Relaxed crystal structures

GdBiFe2O6 (Pmc21), relaxed in r2SCAN+U:
{"group": "Pmc2_1", "cell": {"a": 7.759, "b": 5.394, "c": 5.638}, "sites": [["Gd", "2a", 0, 0.234, 0], ["Bi", "2b", 0.5, 0.2591, 0.1062], ["Fe", "4c", 0.246, 0.2497, 0.5602], ["O", "2a", 0, 0.3531, 0.5974], ["O", "2b", 0.5, 0.1531, 0.537], ["O", "4c", 0.1921, 0.0496, 0.2672], ["O", "4c", 0.292, 0.438, 0.8715]]}

Sr3Bi2Fe2O9 (C2/m), relaxed in r2SCAN+U:
{"group": "I2/m", "cell": {"a": 3.909, "b": 3.735, "c": 32.865, "beta": 87.29}, "sites": [["O", "2a", 0, 0, 0], ["Sr", "2c", 0.5, 0.5, 0], ["Fe", "4i", -0.0231, 0, 0.0581], ["O", "4i", 0.4744, 0, 0.0647], ["O", "4i", -0.0272, 0.5, 0.0694], ["Sr", "4i", 0.4532, 0.5, 0.1167], ["O", "4i", -0.0652, 0, 0.1429], ["Bi", "4i", -0.0187, 0, 0.2036], ["O", "4i", 0.2965, 0.5, 0.201]]}

Bi2FeO2F4 (P21/c), relaxed in r2SCAN+U:
{"group": "P2_1/c", "cell": {"a": 8.746, "b": 5.467, "c": 5.406, "beta": 108.18}, "sites": [["Fe", "2a", 0, 0, 0], ["Bi", "4e", 0.3486, 0.4888, 0.1702], ["O", "4e", 0.5071, 0.2485, 0.5053], ["F", "4e", 0.2491, 0.0689, 0.1226], ["F", "4e", -0.0619, 0.3063, 0.1488]]}

Ca7Fe2O10 (R-3m), relaxed in r2SCAN:
{"group": "R-3m", "cell": {"a": 3.396, "c": 75.617}, "sites": [["Ca", "3a", 0, 0, 0], ["Ca", "6c", 0, 0, 0.3699], ["Ca", "6c", 0, 0, 0.2602], ["Ca", "6c", 0, 0, 0.1098], ["Fe", "6c", 0, 0, 0.1837], ["O", "6c", 0, 0, 0.315], ["O", "6c", 0, 0, 0.0549], ["O", "6c", 0, 0, 0.4248], ["O", "6c", 0, 0, 0.2074], ["O", "6c", 0, 0, 0.1546]]}

Ca4FeO5 (R-3m), relaxed in r2SCAN+U:
{"group": "R-3m", "cell": {"a": 3.339, "c": 80.492}, "sites": [["Ca", "6c", 0, 0, 0.0452], ["Ca", "6c", 0, 0, 0.2534], ["Ca", "6c", 0, 0, 0.448], ["Ca", "6c", 0, 0, 0.1493], ["Fe", "6c", 0, 0, 0.3475], ["O", "3a", 0, 0, 0], ["O", "6c", 0, 0, 0.3052], ["O", "6c", 0, 0, 0.3959], ["O", "6c", 0, 0, 0.0973], ["O", "6c", 0, 0, 0.2014], ["O", "3b", 0, 0, 0.5]]}

Ca4FeO5 (Cm), relaxed in r2SCAN+U:
{"group": "Cm", "cell": {"a": 5.773, "b": 3.344, "c": 26.948, "beta": 94.23}, "sites": [["Ca", "2a", 0, 0, 0], ["Ca", "2a", 0.0819, 0, 0.2725], ["Ca", "2a", 0.1887, 0, 0.5843], ["Ca", "2a", 0.2967, 0, 0.8961], ["Ca", "2a", 0.4861, 0, 0.4804], ["Ca", "2a", 0.594, 0, 0.7921], ["Ca", "2a", 0.7835, 0, 0.3764], ["Ca", "2a", 0.8914, 0, 0.6882], ["Fe", "2a", 0.3944, 0, 0.179], ["Fe", "2a", 0.7018, 0, 0.0933], ["O", "2a", 0.0704, 0, 0.1359], ["O", "2a", 0.1347, 0, 0.4284], ["O", "2a", 0.2427, 0, 0.7402], ["O", "2a", 0.3487, 0, 0.051], ["O", "2a", 0.4319, 0, 0.3245], ["O", "2a", 0.54, 0, 0.6362], ["O", "2a", 0.6479, 0, 0.948], ["O", "2a", 0.7266, 0, 0.2215], ["O", "2a", 0.8374, 0, 0.5323], ["O", "2a", 0.9453, 0, 0.8441]]}

Ca4FeO5 (C2/m), relaxed in r2SCAN+U:
{"group": "C2/m", "cell": {"a": 10.413, "b": 4.745, "c": 7.351, "beta": 134.13}, "sites": [["Ca", "4i", 0.2061, 0, 0.6061], ["Ca", "4i", 0.4005, 0, 0.1975], ["Fe", "2a", 0, 0, 0], ["O", "2b", 0, 0.5, 0], ["O", "4i", 0.0909, 0, 0.8126], ["O", "4i", 0.2989, 0, 0.3965]]}

Ca4FeO5 (R-3m), relaxed in r2SCAN+U:
{"group": "R-3m", "cell": {"a": 3.34, "c": 40.154}, "sites": [["Fe", "3a", 0, 0, 0], ["Ca", "6c", 0, 0, 0.3957], ["Ca", "6c", 0, 0, 0.2014], ["O", "6c", 0, 0, 0.3052], ["O", "6c", 0, 0, 0.0972], ["O", "3b", 0, 0, 0.5]]}

Ca7Fe2O10 (P-3m1), relaxed in r2SCAN+U:
{"group": "P-3m1", "cell": {"a": 3.394, "c": 25.309}, "sites": [["Ca", "1a", 0, 0, 0], ["Ca", "2d", "1/3", "2/3", 0.8907], ["Ca", "2d", "1/3", "2/3", 0.2186], ["Ca", "2c", 0, 0, 0.3281], ["Fe", "2d", "1/3", "2/3", 0.4485], ["O", "2d", "1/3", "2/3", 0.0547], ["O", "2c", 0, 0, 0.164], ["O", "2d", "1/3", "2/3", 0.7267], ["O", "2d", "1/3", "2/3", 0.3772], ["O", "2d", "1/3", "2/3", 0.5359]]}

Ca7Fe2O10 (I4/mmm), relaxed in r2SCAN+U:
{"group": "I4/mmm", "cell": {"a": 3.674, "c": 38.031}, "sites": [["Ca", "2b", 0, 0, 0.5], ["Ca", "4e", 0, 0, 0.4052], ["Ca", "4e", 0, 0, 0.1596], ["Ca", "4e", 0, 0, 0.2806], ["Fe", "4e", 0, 0, 0.0513], ["O", "8g", 0, 0.5, 0.0406], ["O", "4e", 0, 0, 0.1015], ["O", "4e", 0, 0, 0.3422], ["O", "4e", 0, 0, 0.22]]}

Ca7Fe2O10 (P-1), relaxed in r2SCAN+U:
{"group": "P-1", "cell": {"a": 5.88, "b": 5.846, "c": 8.583, "alpha": 105.27, "beta": 106.15, "gamma": 100.24}, "sites": [["Fe", "2i", 0.4373, 0.8632, 0.115], ["Ca", "2i", -0.0295, 0.6321, 0.1885], ["Ca", "2i", 0.4769, 0.421, 0.2883], ["Ca", "2i", -0.013, 0.2047, 0.3855], ["Ca", "1f", 0.5, 0, 0.5], ["O", "2i", 0.2699, 0.5376, 0.0804], ["O", "2i", 0.6782, 0.1805, 0.1372], ["O", "2i", 0.2524, 1.0203, 0.248], ["O", "2i", 0.7314, 0.824, 0.3372], ["O", "2i", 0.2363, 0.5985, 0.4486]]}
